Relaxed structures: P63/mmc Mg(0001) on Pnma Co2Si(001)

12 cells of Mg(0001) on 6 of Co2Si(001), with [1-210] along [100]; the film is strained by +1.8% and +0.9% in the plane and −0.6% along its normal. The learned potential PET-MAD placed the film on the substrate, for up to three pairs of terminations. DFT then relaxed up to 6 Å on each side of the interface, with the rest of the substrate held and the rest of the film rigid, and the same atoms of each slab alone.

The interface (Co96Mg60Si48), relaxed in r2SCAN+rVV10:
204
Lattice="0 9.5954 0 -10.9778 0 0 0 0 38.4" pbc="T T F"
Co -10.064 1.403 6.744
Co -6.404 1.403 6.744
Co -2.745 1.403 6.744
Co -10.064 6.2 6.744
Co -6.404 6.2 6.744
Co -2.745 6.2 6.744
Si -10.066 3.732 6.897
Si -6.407 3.732 6.897
Si -2.747 3.732 6.897
Si -10.066 8.529 6.897
Si -6.407 8.529 6.897
Si -2.747 8.529 6.897
Co -8.235 0.183 7.66
Co -4.576 0.183 7.66
Co -0.917 0.183 7.66
Co -8.235 4.981 7.66
Co -4.576 4.981 7.66
Co -0.917 4.981 7.66
Co -8.236 2.614 8.014
Co -4.577 2.614 8.014
Co -0.918 2.614 8.014
Co -8.236 7.412 8.014
Co -4.577 7.412 8.014
Co -0.918 7.412 8.014
Si -10.064 1.503 8.928
Si -6.405 1.503 8.928
Si -2.746 1.503 8.928
Si -10.064 6.301 8.928
Si -6.405 6.301 8.928
Si -2.746 6.301 8.928
Co -10.064 3.973 9.191
Co -6.405 3.973 9.191
Co -2.745 3.973 9.191
Co -10.064 8.771 9.191
Co -6.405 8.771 9.191
Co -2.745 8.771 9.191
Co -8.235 0.811 10.031
Co -4.576 0.811 10.031
Co -0.917 0.811 10.031
Co -8.235 5.609 10.031
Co -4.576 5.609 10.031
Co -0.917 5.609 10.031
Si -8.233 3.324 10.313
Si -4.574 3.324 10.313
Si -0.915 3.324 10.313
Si -8.233 8.122 10.313
Si -4.574 8.122 10.313
Si -0.915 8.122 10.313
Co -10.063 2.221 11.13
Co -6.404 2.221 11.13
Co -2.744 2.221 11.13
Co -10.063 7.018 11.13
Co -6.404 7.018 11.13
Co -2.744 7.018 11.13
Co -10.063 4.617 11.562
Co -6.404 4.617 11.562
Co -2.745 4.617 11.562
Co -10.063 9.415 11.562
Co -6.404 9.415 11.562
Co -2.745 9.415 11.562
Si -8.233 0.953 12.329
Si -4.574 0.953 12.329
Si -0.915 0.953 12.329
Si -8.233 5.751 12.329
Si -4.574 5.751 12.329
Si -0.915 5.751 12.329
Co -8.233 3.225 12.614
Co -4.574 3.225 12.614
Co -0.915 3.225 12.614
Co -8.233 8.023 12.614
Co -4.574 8.023 12.614
Co -0.915 8.023 12.614
Co -10.063 1.573 13.52
Co -6.404 1.573 13.52
Co -2.744 1.573 13.52
Co -10.063 6.37 13.52
Co -6.404 6.37 13.52
Co -2.744 6.37 13.52
Si -10.063 3.844 13.806
Si -6.404 3.844 13.806
Si -2.744 3.844 13.806
Si -10.063 8.642 13.806
Si -6.404 8.642 13.806
Si -2.744 8.642 13.806
Co -8.233 0.203 14.599
Co -4.58 0.199 14.581
Co -0.909 0.199 14.581
Co -8.233 5.009 14.599
Co -4.575 4.996 14.583
Co -0.914 4.996 14.583
Co -8.235 2.607 15.032
Co -4.592 2.595 15.015
Co -0.897 2.595 15.014
Co -8.234 7.408 15.048
Co -4.59 7.398 15.026
Co -0.899 7.398 15.027
Si -10.03 1.472 15.837
Si -6.439 1.471 15.836
Si -2.745 1.468 15.828
Si -2.744 6.228 15.787
Si -10.051 6.286 15.849
Si -6.417 6.286 15.848
Co -10.035 3.994 16.113
Co -6.434 3.993 16.109
Co -2.744 3.961 16.103
Co -10.037 8.782 16.14
Co -6.43 8.782 16.139
Co -2.744 8.78 16.062
Co -4.609 0.853 16.944
Co -0.882 0.853 16.945
Co -4.599 5.603 16.948
Co -8.235 0.795 17.034
Co -0.89 5.6 16.953
Co -8.233 5.666 17.024
Si -4.6 3.305 17.23
Si -0.889 3.301 17.229
Si -8.234 3.321 17.309
Si -4.596 8.134 17.268
Si -0.891 8.133 17.269
Si -8.232 8.114 17.38
Co -2.744 6.936 17.986
Co -2.744 2.206 18.127
Co -10.048 2.174 18.208
Co -6.423 2.176 18.197
Co -10.088 6.988 18.243
Co -6.373 6.99 18.241
Co -2.745 9.442 18.328
Co -10.049 4.595 18.531
Co -6.419 4.599 18.523
Co -2.74 4.588 18.51
Co -10.115 9.379 18.643
Co -6.348 9.387 18.645
Si -4.485 1.01 19.178
Si -1 1.009 19.178
Si -4.538 5.817 19.174
Si -0.942 5.822 19.181
Si -8.238 1.02 19.274
Si -8.233 5.778 19.293
Co -4.594 3.328 19.475
Co -0.898 3.333 19.479
Co -4.18 8.066 19.52
Co -1.304 8.067 19.52
Co -8.235 3.316 19.609
Co -8.233 8.054 19.693
Mg -10.495 1.831 21.126
Mg -6.032 1.86 21.053
Mg -2.764 3.2 21.183
Mg -2.733 6.515 21.159
Mg -10.586 8.078 21.194
Mg -5.901 8.086 21.154
Mg -2.721 9.534 21.21
Mg -5.802 4.782 21.285
Mg -10.747 4.788 21.358
Mg -8.227 0.038 21.806
Mg -8.231 6.523 21.85
Mg -8.256 3.389 22.057
Mg -4.59 0.095 23.82
Mg -4.573 6.509 23.84
Mg -1.881 1.66 23.865
Mg -4.602 3.272 23.855
Mg -1.908 4.883 23.895
Mg -1.837 8.064 23.909
Mg -10.157 0.12 24.004
Mg -10.152 6.441 24.032
Mg -7.257 1.648 24.13
Mg -10.228 3.262 24.116
Mg -7.238 4.959 24.182
Mg -7.279 8.101 24.157
Mg -8.236 0.085 26.575
Mg -2.747 0.085 26.575
Mg -5.491 1.684 26.575
Mg -0.002 1.684 26.575
Mg -8.236 3.283 26.575
Mg -2.747 3.283 26.575
Mg -5.491 4.883 26.575
Mg -0.002 4.883 26.575
Mg -8.236 6.482 26.575
Mg -2.747 6.482 26.575
Mg -5.491 8.081 26.575
Mg -0.002 8.081 26.575
Mg -10.073 0.082 29.156
Mg -4.584 0.082 29.156
Mg -7.329 1.681 29.156
Mg -1.84 1.681 29.156
Mg -10.073 3.28 29.156
Mg -4.584 3.28 29.156
Mg -7.329 4.879 29.156
Mg -1.84 4.879 29.156
Mg -10.073 6.479 29.156
Mg -4.584 6.479 29.156
Mg -7.329 8.078 29.156
Mg -1.84 8.078 29.156
Mg -8.235 0.085 31.755
Mg -2.746 0.085 31.755
Mg -5.49 1.684 31.755
Mg -0.002 1.684 31.755
Mg -8.235 3.283 31.755
Mg -2.746 3.283 31.755
Mg -5.49 4.882 31.755
Mg -0.002 4.882 31.755
Mg -8.235 6.482 31.755
Mg -2.746 6.482 31.755
Mg -5.49 8.081 31.755
Mg -0.002 8.081 31.755

The strained slab of P63/mmc Mg(0001) alone (Mg60), relaxed in r2SCAN+rVV10:
60
Lattice="0 9.5954 0 -10.9778 0 0 0 0 24" pbc="T T F"
Mg -8.246 0.127 6.824
Mg -2.763 0.124 6.826
Mg -5.502 1.72 6.826
Mg -0.012 1.722 6.823
Mg -8.246 3.324 6.827
Mg -2.759 3.321 6.827
Mg -5.501 4.926 6.827
Mg -0.015 4.925 6.825
Mg -8.247 6.519 6.819
Mg -2.759 6.518 6.826
Mg -5.502 8.12 6.825
Mg -0.015 8.121 6.824
Mg -10.091 0.121 9.424
Mg -4.603 0.121 9.426
Mg -7.347 1.721 9.424
Mg -1.858 1.72 9.424
Mg -10.091 3.32 9.421
Mg -4.603 3.32 9.424
Mg -7.348 4.919 9.422
Mg -1.857 4.919 9.425
Mg -10.091 6.519 9.423
Mg -4.603 6.519 9.425
Mg -7.347 8.118 9.421
Mg -1.858 8.118 9.424
Mg -8.245 0.123 12.001
Mg -2.756 0.123 12.001
Mg -5.501 1.723 12.001
Mg -0.012 1.723 12.001
Mg -8.245 3.322 12.001
Mg -2.756 3.322 12.001
Mg -5.501 4.921 12.001
Mg -0.012 4.921 12.001
Mg -8.245 6.521 12.001
Mg -2.756 6.521 12.001
Mg -5.501 8.12 12.001
Mg -0.012 8.12 12.001
Mg -10.083 0.12 14.582
Mg -4.594 0.12 14.582
Mg -7.338 1.719 14.582
Mg -1.849 1.719 14.582
Mg -10.083 3.319 14.582
Mg -4.594 3.319 14.582
Mg -7.338 4.918 14.582
Mg -1.849 4.918 14.582
Mg -10.083 6.517 14.582
Mg -4.594 6.517 14.582
Mg -7.338 8.116 14.582
Mg -1.849 8.116 14.582
Mg -8.245 0.123 17.181
Mg -2.756 0.123 17.181
Mg -5.5 1.722 17.181
Mg -0.011 1.722 17.181
Mg -8.245 3.322 17.181
Mg -2.756 3.322 17.181
Mg -5.5 4.921 17.181
Mg -0.011 4.921 17.181
Mg -8.245 6.52 17.181
Mg -2.756 6.52 17.181
Mg -5.5 8.119 17.181
Mg -0.011 8.119 17.181
